Relaxed crystal structures

Na2CdO2 (Iba2), relaxed in r2SCAN:
{"group": "Iba2", "cell": {"a": 5.952, "b": 8.507, "c": 5.898}, "sites": [["Cd", "4a", 0, 0, 0.25], ["Na", "8c", 0.0975, 0.3474, 0.0995], ["O", "8c", 0.2351, 0.1049, -0.0081]]}

Na2CdO2 (C2/c), relaxed in PBEsol:
{"group": "C2/c", "cell": {"a": 10.123, "b": 5.704, "c": 6.118, "beta": 121.98}, "sites": [["Na", "8f", 0.1498, 0.0931, 0.2536], ["Cd", "4e", 0, 0.5506, 0.25], ["O", "8f", 0.0997, 0.2688, 0.5595]]}
